Relaxed structures from a DFT study of these cases:
- an O vacancy with added F near the interface of amorphous Al2O3 on amorphous SiO2
- an O vacancy near the interface of amorphous Al2O3 on amorphous SiO2

They can include metastable forms and reference structures, such as a clean host or a free molecule. Learned potentials proposed many of the starting structures, and made any amorphous part.

A periodic cell (Al52FO147Si35, charge -1), relaxed in HSE06:
235
Lattice="11 0 0 0 11 0 0 0 24.3453" pbc="T T T"
Al 5.353 1.006 0.138
Al 2.375 8.439 0.057
Al 2.496 2.915 0.159
O 2.877 6.343 0.223
Si 7.111 7.434 0.314
O 1.035 1.965 0.361
Si 8.871 5.157 0.428
O 4.177 8.718 0.374
O 4.072 2.162 0.513
Al 5.976 4.841 0.617
O 2.378 10.308 0.595
Al 0.87 0.229 0.752
Al 10.499 2.807 0.855
O 9.442 1.52 1.191
O 7.623 4.362 1.153
O 6.036 6.558 1.212
Al 9.825 7.77 1.264
O 8.072 8.298 1.328
O 9.56 6.035 1.635
Al 3.83 10.033 1.624
O 5.144 0.204 1.742
O 1.844 8.014 1.692
O 2.634 3.688 1.778
Al 2.379 6.341 1.955
O 5.425 4.101 2.089
Al 4.163 2.943 2.195
O 10.918 3.543 2.393
O 0.627 10.874 2.494
Al 8.512 1.255 2.588
O 10.49 8.561 2.617
O 7.495 10.83 2.814
O 1.178 5.534 2.927
Al 1.249 9.2 2.882
Al 7.119 4.112 3.017
Al 10.317 5.143 2.99
Al 5.422 6.788 2.964
O 5.79 8.47 2.991
Al 7.41 9.085 2.96
O 7.089 2.269 3.1
Al 1.513 3.698 3.205
O 3.673 6.453 3.203
O 3.071 9.893 3.187
Al 5.932 0.862 3.28
O 4.42 1.993 3.64
O 8.754 4.389 3.669
Al 0.342 0.879 3.918
O 1.663 2.012 3.896
O 6.353 5.604 3.935
O 9.625 1.367 3.963
O 8.371 8.386 4.215
O 10.164 6.272 4.305
O 2.767 4.088 4.429
Al 10.178 8.004 4.352
O 1.009 8.518 4.482
Al 3.874 10.284 4.705
O 5.555 10.85 4.704
Al 3.032 5.769 4.81
Al 3.159 2.349 4.996
Al 9.135 5.195 5.332
Al 9.433 2.391 5.398
O 10.869 3.383 5.369
O 0.297 10.894 5.427
O 3.007 0.545 5.601
O 3.551 8.802 5.623
O 4.409 5.737 5.837
Al 6.242 5.959 5.774
O 8.375 3.644 6.034
O 8.016 6.371 6.006
Al 1.848 8.337 5.972
O 1.99 6.598 6.144
Al 7.93 8.235 6.057
O 9.983 8.401 6.147
O 8.009 10.102 6.101
O 6.104 7.719 6.198
Al 6.522 0.036 6.265
Al 9.742 10.412 6.411
Al 1.614 0.156 6.594
O 9.56 1.245 6.706
O 6.577 1.67 6.673
O 3.526 2.984 6.669
O 10.305 5.51 6.71
Al 4.721 8.507 6.899
Al 10.989 3.962 7.001
O 6.097 4.588 6.988
Al 7.131 3.189 7.164
Al 4.345 4.56 7.271
O 5.587 9.983 7.26
O 1.706 9.52 7.353
Al 9.795 6.938 7.582
O 1.29 1.489 7.671
O 1.549 4.248 7.676
Al 1.829 5.959 7.865
O 8.456 8.187 8.016
O 10.171 10.465 8.138
Al 2.534 2.827 8.245
Al 10.524 1.353 8.285
O 10.105 3.17 8.328
O 3.529 5.862 8.353
O 0.445 6.989 8.487
O 3.987 8.719 8.532
O 8.864 5.873 8.85
O 4.265 3.597 8.942
O 7.385 3.423 8.951
Al 2.415 9.349 9.027
Al 5.691 9.591 9.013
Al 8.918 9.832 9.223
Al 9.012 4.158 9.338
O 7.269 10.442 9.281
Al 7.881 7.233 9.489
O 4.997 0.089 9.713
O 6.243 7.951 9.711
Al 5.832 3.656 9.827
O 1.962 2.719 9.937
O 2.378 10.821 9.979
O 10.826 1.149 10.075
Al 3.694 5.322 10.149
O 1.742 5.419 10.186
Al 0.661 6.832 10.273
O 1.871 8.18 10.332
F 8.893 8.474 10.303
O 5.548 5.254 10.42
Al 6.62 0.66 10.492
Al 1.539 1.225 10.77
Si 9.548 0.389 10.942
O 8.208 1.33 10.913
O 9.781 4.138 10.901
O 5.84 2.385 11.078
O 3.994 6.858 11.119
Al 3.989 10.797 11.111
O 7.761 6.544 11.174
Al 5.879 6.902 11.209
Al 1.507 3.914 11.292
O 10.426 7.052 11.408
Si 2.924 7.951 11.638
O 3.303 4.127 11.706
O 3.646 9.307 11.905
O 5.79 10.884 11.917
O 3.078 0.958 12.069
O 0.915 2.293 12.169
O 7.546 3.917 12.187
Si 9.032 6.905 12.193
Si 9.126 4.181 12.38
O 10.159 0.476 12.484
Si 6.396 2.907 12.57
O 0.92 4.868 12.656
O 2.023 7.321 12.8
O 6.001 7.711 12.779
O 9.194 5.599 13.135
O 8.574 8.136 13.145
Si 10.701 1.832 13.184
O 9.658 3.024 13.337
O 5.293 3.81 13.34
Si 3.69 3.983 13.294
Si 6.086 0.194 13.472
O 6.826 1.646 13.492
Si 1.649 5.932 13.579
Si 3.244 1.062 13.694
Si 7.076 8.355 13.768
O 3.105 2.641 14.019
O 3.074 5.261 14.082
O 6.907 9.966 14.075
O 4.654 0.443 14.179
O 2.159 0.156 14.461
O 0.026 1.511 14.729
O 0.685 6.384 14.78
O 7.004 7.698 15.249
Si 1.032 0.57 15.538
Si 10.986 6.506 16.201
O 0.327 10.29 16.178
O 10.322 7.965 16.45
O 9.816 5.413 16.462
O 1.719 1.395 16.721
Si 6.854 7.827 16.835
O 1.143 6.306 17.301
O 5.391 7.291 17.27
Si 10.692 9.3 17.271
O 7.096 9.404 17.278
O 7.787 6.714 17.548
O 8.146 1.182 17.573
O 1.697 3.778 17.676
Si 8.837 5.518 17.753
O 8.184 4.015 17.942
O 3.196 8.318 17.948
O 9.448 9.985 18.018
Si 7.961 10.581 18.037
Si 1.833 2.235 18.06
Si 1.85 5.26 18.275
O 3.411 5.694 18.315
Si 4.213 7.112 18.321
O 0.686 8.934 18.481
Si 8.005 2.515 18.557
O 3.28 1.972 18.744
O 9.726 6.074 18.998
Si 2.185 8.978 19.01
O 0.734 1.728 19.159
O 6.522 2.283 19.2
O 2.584 10.505 19.232
O 7.271 10.758 19.505
O 1.091 5.251 19.716
Si 3.311 0.79 19.847
O 9.053 2.422 19.812
O 4.72 7.264 19.87
Si 6.324 0.939 20.104
O 4.815 0.41 20.153
Si 10.646 5.743 20.29
O 2.347 8.125 20.377
Si 0.799 1.42 20.762
O 2.39 1.263 21.118
O 9.69 4.697 21.057
Si 3.672 7.52 21.087
Si 9.568 3.125 21.191
O 10.978 0.134 21.254
O 10.964 6.812 21.425
O 0.075 2.632 21.536
O 6.621 1.296 21.619
O 3.372 6.196 21.943
O 4.325 8.616 22.074
O 9.951 8.993 22.08
O 8.552 2.807 22.395
Si 10.124 10.528 22.506
Si 0.001 7.882 22.623
O 8.68 0.215 22.698
Si 7.704 1.488 22.784
O 1.517 8.34 22.935
O 2.492 4.073 23.265
Si 3.424 5.372 23.331
Si 5.053 9.158 23.377
O 5.1 10.729 23.378
O 4.956 4.921 23.62
O 6.472 8.398 23.571
O 7.975 6.253 23.919
O 10.861 10.547 23.92
O 6.877 1.716 24.143
O 10.444 7.43 24.066
O 9.955 4.157 24.222

A periodic cell (Al52FO147Si35, charge -1), relaxed in HSE06:
235
Lattice="11 0 0 0 11 0 0 0 24.3453" pbc="T T T"
Al 5.333 0.987 0.144
Al 2.375 8.389 0.075
Al 2.485 2.902 0.174
O 2.863 6.321 0.236
Si 7.114 7.409 0.273
O 1.036 1.933 0.374
Si 8.868 5.134 0.422
O 4.18 8.681 0.364
O 4.065 2.158 0.528
Al 5.968 4.822 0.608
O 2.385 10.268 0.607
Al 0.887 0.192 0.765
Al 10.498 2.786 0.846
O 7.615 4.34 1.142
O 9.415 1.517 1.158
O 6.048 6.542 1.194
Al 9.834 7.741 1.271
O 8.08 8.297 1.266
O 9.533 6.012 1.644
Al 3.834 9.977 1.635
O 5.121 0.177 1.744
O 1.866 7.982 1.723
O 2.612 3.687 1.79
Al 2.374 6.298 1.979
O 5.41 4.105 2.09
Al 4.146 2.948 2.208
O 10.906 3.525 2.384
O 0.626 10.837 2.506
Al 8.487 1.261 2.555
O 10.521 8.516 2.626
Al 7.386 9.092 2.845
O 7.473 10.834 2.78
O 1.154 5.516 2.947
Al 5.412 6.772 2.947
O 5.772 8.466 2.932
Al 1.256 9.162 2.92
Al 7.107 4.105 3.011
Al 10.301 5.117 2.998
O 7.064 2.263 3.089
Al 1.483 3.679 3.232
O 3.67 6.423 3.225
O 3.059 9.851 3.198
Al 5.906 0.855 3.272
O 4.4 1.976 3.637
O 8.745 4.347 3.677
Al 0.315 0.854 3.913
O 9.612 1.38 3.92
O 1.635 1.99 3.908
O 6.363 5.607 3.923
O 8.372 8.378 4.073
O 10.125 6.267 4.294
O 2.756 4.061 4.435
Al 10.186 7.988 4.364
O 0.987 8.51 4.557
Al 3.844 10.273 4.707
O 5.526 10.83 4.694
Al 3.029 5.735 4.857
Al 3.143 2.327 4.999
Al 9.416 2.47 5.309
O 10.863 3.456 5.313
Al 9.116 5.212 5.347
O 0.229 10.88 5.43
O 2.966 0.522 5.595
O 3.571 8.806 5.652
O 4.435 5.666 5.832
Al 6.226 5.939 5.775
Al 7.887 8.23 5.795
O 8.357 3.676 6.027
O 7.979 6.401 5.987
Al 1.888 8.284 6.028
O 7.978 10.081 6.014
O 6.096 7.742 6.131
Al 6.509 0.042 6.226
O 2.042 6.558 6.202
O 9.798 8.328 6.177
Al 9.646 10.539 6.41
Al 1.565 0.129 6.586
O 9.525 1.344 6.635
O 6.564 1.676 6.602
O 3.549 2.944 6.663
O 10.267 5.515 6.708
Al 4.761 8.553 6.918
Al 0.006 3.991 6.971
O 6.131 4.591 7.029
Al 7.14 3.166 7.156
Al 4.377 4.516 7.288
O 5.709 9.974 7.307
O 1.702 9.517 7.362
O 1.579 4.226 7.64
Al 9.83 6.951 7.608
O 1.278 1.477 7.654
Al 1.882 5.896 8.06
O 10.059 10.61 8.11
Al 2.538 2.8 8.219
Al 10.514 1.379 8.284
O 10.145 3.171 8.319
O 3.629 5.828 8.376
O 0.475 6.955 8.401
O 4.029 8.772 8.523
O 8.809 8.151 8.562
O 8.725 5.719 8.752
O 4.301 3.53 8.937
O 7.391 3.293 8.951
Al 2.457 9.409 9.028
Al 5.821 9.556 9.049
Al 8.998 4.074 9.324
Al 7.797 7.03 9.432
Al 9.236 9.695 9.405
O 7.44 10.236 9.493
O 6.225 7.836 9.632
O 5.143 0.068 9.732
F 10.935 8.959 9.742
Al 5.848 3.599 9.829
O 1.938 2.772 9.903
O 2.478 10.898 9.959
O 10.857 1.111 10.101
O 1.746 5.549 10.079
Al 3.748 5.342 10.168
Al 0.582 7.244 10.161
O 2.093 8.179 10.308
O 5.629 5.229 10.42
Al 6.742 0.572 10.55
Al 1.58 1.279 10.774
O 9.761 4.161 10.889
O 8.292 1.3 10.966
Si 9.626 0.362 11.055
O 5.895 2.374 11.115
Al 4.061 10.832 11.102
Al 1.478 4.036 11.195
O 7.821 6.725 11.166
O 4.075 6.822 11.209
Al 5.91 6.903 11.24
O 10.366 7.187 11.361
O 3.286 4.171 11.66
Si 3.026 7.968 11.66
O 3.757 9.328 11.899
O 5.835 10.912 11.977
O 3.11 0.977 12.066
O 0.948 2.385 12.148
O 7.557 3.967 12.236
Si 9.062 6.997 12.233
Si 9.142 4.231 12.38
O 10.255 0.533 12.574
Si 6.409 2.938 12.592
O 0.908 4.985 12.569
O 2.069 7.406 12.819
O 6.052 7.739 12.796
O 9.208 5.663 13.121
Si 10.777 1.931 13.208
O 8.6 8.214 13.195
O 9.702 3.098 13.348
O 5.274 3.845 13.312
Si 3.671 4.01 13.254
Si 6.101 0.243 13.528
O 6.84 1.698 13.548
Si 1.649 5.997 13.539
Si 3.253 1.091 13.692
Si 7.091 8.404 13.811
O 3.096 2.673 13.994
O 3.053 5.285 14.042
O 6.904 10.006 14.146
O 4.659 0.493 14.213
O 2.16 0.181 14.448
O 0.121 1.656 14.762
O 0.68 6.407 14.754
O 7.016 7.711 15.274
Si 1.051 0.611 15.539
O 0.269 10.346 16.127
Si 10.99 6.517 16.183
O 9.811 5.433 16.449
O 10.341 7.983 16.43
O 1.773 1.342 16.765
Si 6.857 7.827 16.861
Si 10.694 9.332 17.236
O 1.141 6.288 17.283
O 5.399 7.271 17.283
O 7.085 9.403 17.309
O 8.145 1.183 17.581
O 7.798 6.719 17.569
O 1.681 3.751 17.68
Si 8.848 5.518 17.754
O 8.199 4.012 17.944
O 3.202 8.3 17.939
O 9.447 9.983 18.01
Si 7.963 10.583 18.05
Si 1.844 2.215 18.088
Si 1.845 5.241 18.261
O 3.408 5.67 18.291
Si 4.209 7.088 18.32
O 0.71 8.981 18.43
Si 8.012 2.515 18.566
O 3.285 1.987 18.794
O 9.741 6.06 19.001
Si 2.196 8.981 18.993
O 0.741 1.698 19.179
O 6.53 2.288 19.215
O 2.623 10.496 19.235
O 7.287 10.764 19.523
O 1.102 5.245 19.71
O 9.059 2.416 19.822
Si 3.324 0.783 19.875
O 4.695 7.233 19.875
Si 6.337 0.944 20.121
O 4.829 0.411 20.175
Si 10.658 5.728 20.293
O 2.326 8.117 20.359
Si 0.8 1.389 20.783
O 2.389 1.226 21.145
O 9.708 4.679 21.064
Si 3.643 7.508 21.085
Si 9.575 3.108 21.206
O 10.974 0.104 21.276
O 10.97 6.8 21.427
O 6.629 1.296 21.637
O 0.077 2.603 21.554
O 3.343 6.19 21.952
O 4.303 8.613 22.058
O 9.942 8.967 22.113
O 8.558 2.793 22.412
Si 10.119 10.504 22.531
Si 0.005 7.857 22.636
O 8.678 0.198 22.721
Si 7.707 1.476 22.808
O 1.521 8.32 22.945
O 2.479 4.055 23.274
Si 3.408 5.356 23.334
Si 5.04 9.137 23.363
O 5.097 10.708 23.381
O 6.458 8.365 23.532
O 4.942 4.909 23.615
O 7.982 6.224 23.894
O 10.858 10.521 23.944
O 10.465 7.387 24.081
O 6.862 1.699 24.159
O 9.962 4.146 24.22

A periodic cell (Al52FO148Si35, charge -1), relaxed in r2SCAN:
236
Lattice="11 0 0 0 11 0 0 0 24.3453" pbc="T T T"
Al 5.39 1.024 0.1
Al 2.508 2.904 0.147
Al 2.387 8.428 0.066
O 2.879 6.346 0.235
Si 7.139 7.455 0.269
O 1.043 1.961 0.368
Si 8.912 5.19 0.416
O 4.192 8.734 0.357
O 4.097 2.17 0.504
Al 5.997 4.844 0.588
O 2.375 10.325 0.614
Al 0.859 0.223 0.756
Al 10.517 2.823 0.841
O 7.653 4.387 1.142
O 9.453 1.547 1.2
O 6.074 6.571 1.191
Al 9.855 7.801 1.277
O 8.094 8.335 1.291
Al 3.838 10.053 1.597
O 5.166 0.214 1.726
O 9.552 6.062 1.668
O 1.892 8.025 1.732
O 2.646 3.679 1.786
Al 2.391 6.341 1.954
O 5.443 4.125 2.083
Al 4.191 2.948 2.172
O 10.928 3.55 2.408
O 0.622 10.878 2.518
Al 8.515 1.277 2.579
O 10.527 8.557 2.651
O 7.505 10.847 2.812
Al 5.44 6.787 2.928
Al 7.416 9.104 2.862
Al 1.272 9.213 2.897
Al 7.144 4.126 2.991
Al 10.332 5.156 2.994
O 1.204 5.542 2.966
O 5.809 8.472 3.001
O 7.091 2.286 3.098
Al 1.529 3.687 3.202
O 3.697 6.442 3.205
O 3.088 9.903 3.184
Al 5.936 0.872 3.26
O 4.427 1.999 3.637
O 8.769 4.39 3.698
Al 0.321 0.886 3.926
O 1.662 2 3.916
O 6.379 5.621 3.937
O 9.6 1.364 3.985
O 8.396 8.388 4.113
O 10.184 6.27 4.342
Al 10.214 8 4.358
O 2.763 4.072 4.458
O 1.005 8.555 4.538
Al 3.881 10.283 4.692
O 5.561 10.843 4.688
Al 3.035 5.758 4.793
Al 3.167 2.34 4.994
Al 9.415 2.376 5.425
O 10.88 3.317 5.424
Al 9.143 5.189 5.352
O 0.249 10.902 5.459
O 3.009 0.531 5.611
O 3.578 8.8 5.629
O 4.418 5.707 5.828
Al 6.233 5.941 5.766
Al 7.898 8.215 5.819
O 8.016 6.389 6.022
Al 1.893 8.322 5.991
O 8.38 3.65 6.072
O 7.983 10.041 6.126
Al 6.512 0.034 6.231
O 2.007 6.585 6.158
O 6.118 7.727 6.185
O 9.853 8.349 6.2
Al 9.704 10.428 6.448
Al 1.602 0.153 6.583
O 6.562 1.672 6.615
O 3.549 2.954 6.696
O 10.307 5.477 6.739
O 9.498 1.236 6.754
Al 4.741 8.522 6.909
Al 0.003 3.93 7.033
O 6.113 4.6 7.036
Al 7.117 3.17 7.165
Al 4.351 4.549 7.273
O 5.607 10 7.27
O 1.695 9.519 7.355
Al 9.822 6.911 7.621
O 1.277 1.455 7.703
O 1.573 4.231 7.686
Al 1.855 5.943 7.89
O 10.131 10.477 8.192
Al 10.518 1.313 8.34
Al 2.534 2.798 8.253
O 3.574 5.876 8.343
O 10.145 3.114 8.382
O 0.459 6.97 8.472
O 8.755 8.12 8.516
O 4 8.759 8.535
O 8.711 5.695 8.752
O 7.368 3.285 8.968
O 4.264 3.611 8.988
Al 2.433 9.401 9.014
Al 5.71 9.616 9.013
Al 8.936 9.71 9.229
Al 8.985 4.048 9.34
O 7.324 10.395 9.335
Al 7.739 6.998 9.411
O 6.219 7.922 9.63
O 5.058 0.13 9.727
O 1.931 2.723 9.939
Al 5.843 3.638 9.853
O 2.43 10.871 9.97
Al 3.738 5.325 10.132
O 1.764 5.457 10.136
O 10.834 1.034 10.179
Al 0.683 6.886 10.253
O 1.904 8.216 10.287
O 5.635 5.281 10.406
Al 6.67 0.646 10.536
Al 1.579 1.241 10.829
O 9.524 9.867 10.837
O 8.295 1.228 10.937
O 9.76 4.153 10.892
O 5.909 2.397 11.127
O 7.783 6.752 11.142
O 4.018 6.864 11.105
Al 4.029 10.84 11.121
Si 9.654 0.413 11.209
Al 5.871 6.964 11.239
O 10.319 7.263 11.19
Al 1.514 3.959 11.26
Si 2.949 7.982 11.592
O 3.316 4.154 11.681
O 3.712 9.318 11.856
O 5.814 10.907 11.959
O 3.069 0.971 12.082
O 0.935 2.375 12.192
Si 9.055 7.081 12.159
O 7.571 3.976 12.253
Si 9.156 4.287 12.391
Si 6.419 2.953 12.63
O 0.884 4.973 12.557
O 10.198 0.612 12.715
O 2 7.377 12.718
O 6.015 7.733 12.815
O 9.248 5.749 13.044
O 8.575 8.252 13.158
Si 10.779 2.008 13.318
O 5.287 3.864 13.345
Si 3.68 4.029 13.288
O 9.715 3.187 13.396
Si 6.08 0.221 13.529
O 6.84 1.674 13.534
Si 1.609 6.006 13.534
Si 3.215 1.099 13.723
Si 7.081 8.371 13.844
O 3.091 2.689 14.005
O 3.028 5.314 14.032
O 4.631 0.487 14.194
O 6.859 9.979 14.159
O 2.097 0.207 14.455
O 0.616 6.519 14.661
O 0.136 1.752 14.856
O 7.062 7.64 15.28
Si 1.034 0.645 15.614
Si 10.895 6.525 16.101
O 9.72 5.411 16.154
O 0.195 10.406 16.167
O 10.273 8.001 16.402
O 1.842 1.383 16.773
Si 6.93 7.664 16.898
O 1.084 6.264 17.139
O 5.45 7.125 17.28
Si 10.677 9.312 17.261
O 7.143 9.237 17.363
O 8.045 3.777 17.535
Si 8.856 5.227 17.545
O 8.118 1.021 17.561
O 7.877 6.538 17.567
O 1.564 3.782 17.775
O 3.307 8.331 17.922
Si 1.804 2.249 18.125
O 9.469 9.915 18.13
Si 7.958 10.456 18.114
O 3.329 5.686 18.218
Si 1.732 5.319 18.266
Si 4.22 7.037 18.295
O 0.804 8.956 18.332
Si 7.94 2.427 18.435
O 9.897 5.211 18.727
O 3.239 2.053 18.862
Si 2.263 9.004 18.952
O 0.685 1.599 19.124
O 6.457 2.192 19.099
O 2.643 10.535 19.187
O 7.21 10.685 19.551
O 8.951 2.533 19.722
O 1.084 5.568 19.711
F 9.879 7.348 19.782
Si 3.273 0.817 19.911
O 4.696 7.171 19.858
Si 6.295 0.921 20.105
Si 10.508 5.925 20.219
O 4.771 0.449 20.275
O 2.364 8.181 20.345
Si 0.71 1.463 20.755
Si 9.514 3.285 21.078
O 9.49 4.869 21.063
Si 3.654 7.515 21.059
O 2.291 1.235 21.158
O 0.062 2.815 21.333
O 10.851 0.246 21.351
O 6.667 1.357 21.587
O 0.102 6.54 21.706
O 3.35 6.216 21.953
O 4.361 8.611 22.028
O 10.034 8.934 22.108
O 8.668 2.754 22.371
Si 0.092 7.803 22.643
Si 10.079 10.473 22.557
O 8.6 0.11 22.769
Si 7.753 1.485 22.758
O 1.588 8.393 22.924
O 2.49 4.072 23.273
Si 3.409 5.38 23.318
Si 5.056 9.168 23.335
O 5.106 10.743 23.356
O 6.484 8.42 23.547
O 4.949 4.932 23.618
O 8.034 6.289 23.899
O 10.798 10.522 23.992
O 6.905 1.759 24.12
O 10.004 4.192 24.235
O 10.588 7.465 24.159

A periodic cell (Al52FO148Si35, net moment 1 μB), relaxed in r2SCAN:
236
Lattice="11 0 0 0 11 0 0 0 24.3453" pbc="T T T"
Al 5.407 1.055 0.095
Al 2.413 8.448 0.096
Al 2.507 2.92 0.159
O 2.88 6.37 0.248
Si 7.128 7.454 0.286
O 1.04 1.977 0.367
Si 8.892 5.179 0.439
O 4.213 8.757 0.368
O 4.099 2.185 0.501
Al 5.976 4.845 0.615
O 2.395 10.338 0.617
Al 0.877 0.236 0.758
Al 10.509 2.823 0.854
O 9.436 1.549 1.198
O 7.635 4.394 1.165
O 6.06 6.574 1.202
Al 9.818 7.81 1.345
O 8.069 8.336 1.318
Al 3.859 10.078 1.617
O 5.187 0.243 1.72
O 9.572 6.055 1.662
O 1.889 8.039 1.746
O 2.643 3.684 1.794
Al 2.387 6.356 1.976
O 5.431 4.127 2.107
Al 4.183 2.946 2.19
O 10.925 3.556 2.408
O 0.625 10.886 2.513
Al 8.519 1.283 2.596
O 10.519 8.579 2.687
O 7.507 10.855 2.825
Al 7.397 9.115 2.896
Al 1.274 9.224 2.918
Al 7.136 4.133 3.02
Al 10.333 5.158 3.012
O 1.197 5.544 2.969
Al 5.434 6.797 2.951
O 5.787 8.487 3.005
O 7.094 2.295 3.107
Al 1.526 3.69 3.214
O 3.693 6.449 3.221
O 3.093 9.922 3.192
Al 5.94 0.884 3.278
O 4.426 1.996 3.648
O 8.768 4.401 3.705
Al 0.327 0.888 3.935
O 1.665 2.003 3.917
O 9.609 1.371 3.991
O 6.38 5.632 3.951
O 8.384 8.384 4.129
O 10.181 6.279 4.349
Al 10.216 8.008 4.388
O 2.766 4.075 4.462
O 1.014 8.556 4.552
Al 3.886 10.289 4.708
O 5.567 10.845 4.698
Al 3.043 5.758 4.812
Al 3.167 2.343 5.008
Al 9.421 2.378 5.437
O 10.885 3.324 5.427
Al 9.146 5.194 5.366
O 0.254 10.902 5.465
O 3.009 0.535 5.621
O 3.584 8.802 5.637
O 4.426 5.705 5.843
Al 6.238 5.943 5.787
Al 7.898 8.218 5.84
O 8.021 6.391 6.042
Al 1.902 8.324 6.004
O 8.385 3.654 6.079
O 7.987 10.044 6.138
Al 6.516 0.037 6.245
O 2.014 6.585 6.163
O 6.121 7.729 6.196
O 9.857 8.355 6.212
Al 9.708 10.431 6.46
Al 1.604 0.153 6.596
O 6.569 1.677 6.621
O 3.551 2.957 6.705
O 10.317 5.48 6.745
O 9.506 1.238 6.763
Al 4.744 8.523 6.92
Al 0.007 3.93 7.042
O 6.12 4.602 7.053
Al 7.126 3.172 7.178
Al 4.357 4.546 7.288
O 5.608 10.003 7.279
O 1.699 9.519 7.366
Al 9.829 6.907 7.635
O 1.281 1.456 7.715
O 1.575 4.231 7.698
Al 1.86 5.943 7.889
O 10.137 10.479 8.203
Al 2.537 2.799 8.264
Al 10.523 1.314 8.352
O 10.15 3.113 8.391
O 3.573 5.872 8.356
O 0.47 6.97 8.479
O 8.763 8.117 8.525
O 4.003 8.755 8.546
O 8.726 5.692 8.765
O 7.375 3.285 8.982
O 4.267 3.606 9
Al 2.435 9.396 9.025
Al 5.717 9.612 9.021
Al 8.944 9.707 9.239
O 7.331 10.388 9.344
Al 8.993 4.044 9.355
Al 7.747 6.994 9.416
O 6.224 7.913 9.631
O 5.067 0.126 9.736
Al 5.846 3.631 9.863
O 1.933 2.725 9.951
O 2.436 10.868 9.979
Al 3.736 5.319 10.142
O 10.84 1.032 10.191
O 1.765 5.454 10.164
Al 0.689 6.885 10.257
O 1.905 8.216 10.306
O 5.635 5.274 10.419
Al 6.678 0.639 10.543
Al 1.585 1.239 10.832
O 9.53 9.862 10.849
O 8.301 1.226 10.943
O 9.771 4.151 10.91
O 5.919 2.39 11.139
O 7.788 6.743 11.149
O 4.017 6.862 11.113
Al 4.033 10.834 11.123
Si 9.658 0.41 11.217
Al 5.868 6.956 11.231
O 10.329 7.257 11.202
Al 1.518 3.956 11.277
Si 2.953 7.982 11.607
O 3.323 4.147 11.698
O 3.711 9.32 11.874
O 5.826 10.895 11.968
O 3.087 0.981 12.08
O 0.94 2.369 12.205
Si 9.059 7.076 12.16
O 7.581 3.971 12.276
Si 9.164 4.287 12.405
Si 6.433 2.938 12.639
O 0.9 4.962 12.594
O 10.192 0.613 12.728
O 2.017 7.375 12.748
O 6.009 7.734 12.803
O 9.257 5.751 13.061
O 8.575 8.247 13.163
Si 10.78 2.007 13.323
Si 3.696 4.014 13.298
O 9.727 3.195 13.421
O 5.3 3.841 13.365
Si 6.086 0.21 13.536
O 6.853 1.66 13.547
Si 1.647 5.995 13.548
Si 3.225 1.094 13.717
Si 7.075 8.366 13.824
O 3.095 2.679 14.022
O 3.061 5.305 14.052
O 4.637 0.481 14.203
O 6.852 9.963 14.181
O 2.098 0.191 14.429
O 0.684 6.494 14.72
O 0.135 1.744 14.865
O 7.046 7.596 15.252
Si 1.042 0.626 15.586
O 9.71 5.379 16.104
Si 10.889 6.521 16.102
O 0.205 10.385 16.15
O 10.244 7.981 16.396
O 1.864 1.355 16.748
Si 6.892 7.634 16.854
Si 10.673 9.304 17.237
O 0.97 6.243 17.251
O 5.421 7.114 17.274
O 7.137 9.182 17.342
O 7.891 3.714 17.404
Si 8.712 5.13 17.37
O 8.057 0.962 17.47
O 7.828 6.47 17.523
O 1.625 3.776 17.759
O 3.316 8.384 17.95
Si 1.845 2.228 18.085
O 9.459 9.9 18.107
Si 7.939 10.412 18.07
O 3.308 5.734 18.238
Si 7.846 2.359 18.323
Si 1.748 5.295 18.279
Si 4.213 7.079 18.314
O 0.792 8.933 18.314
O 9.895 4.972 18.497
O 3.272 2.012 18.827
O 6.394 2.127 19.029
Si 2.233 9.005 18.975
O 0.7 1.633 19.087
O 2.552 10.534 19.282
O 7.202 10.651 19.508
O 8.899 2.529 19.575
F 10.056 7.229 19.662
O 1.097 5.471 19.758
Si 3.265 0.816 19.922
O 4.7 7.199 19.872
Si 6.266 0.869 20.063
O 4.752 0.382 20.262
O 2.333 8.128 20.342
Si 10.692 5.984 20.399
Si 0.724 1.506 20.714
O 9.499 4.885 20.726
Si 9.467 3.271 20.917
O 2.3 1.333 21.149
Si 3.655 7.529 21.079
O 10.886 0.272 21.291
O 0.001 2.847 21.25
O 6.66 1.342 21.522
O 0.07 6.54 21.868
O 3.346 6.225 21.963
O 4.342 8.639 22.04
O 10.068 8.985 22.069
O 8.571 2.878 22.209
Si 10.111 10.54 22.519
O 8.658 0.235 22.712
Si 7.735 1.563 22.686
Si 0.092 7.898 22.73
O 1.609 8.41 22.946
O 2.473 4.096 23.285
Si 3.408 5.395 23.34
Si 5.07 9.183 23.344
O 5.155 10.757 23.355
O 6.487 8.405 23.537
O 4.945 4.941 23.628
O 8.041 6.296 23.916
O 10.843 10.575 23.939
O 6.892 1.838 24.042
O 9.958 4.169 24.218
O 10.557 7.592 24.211
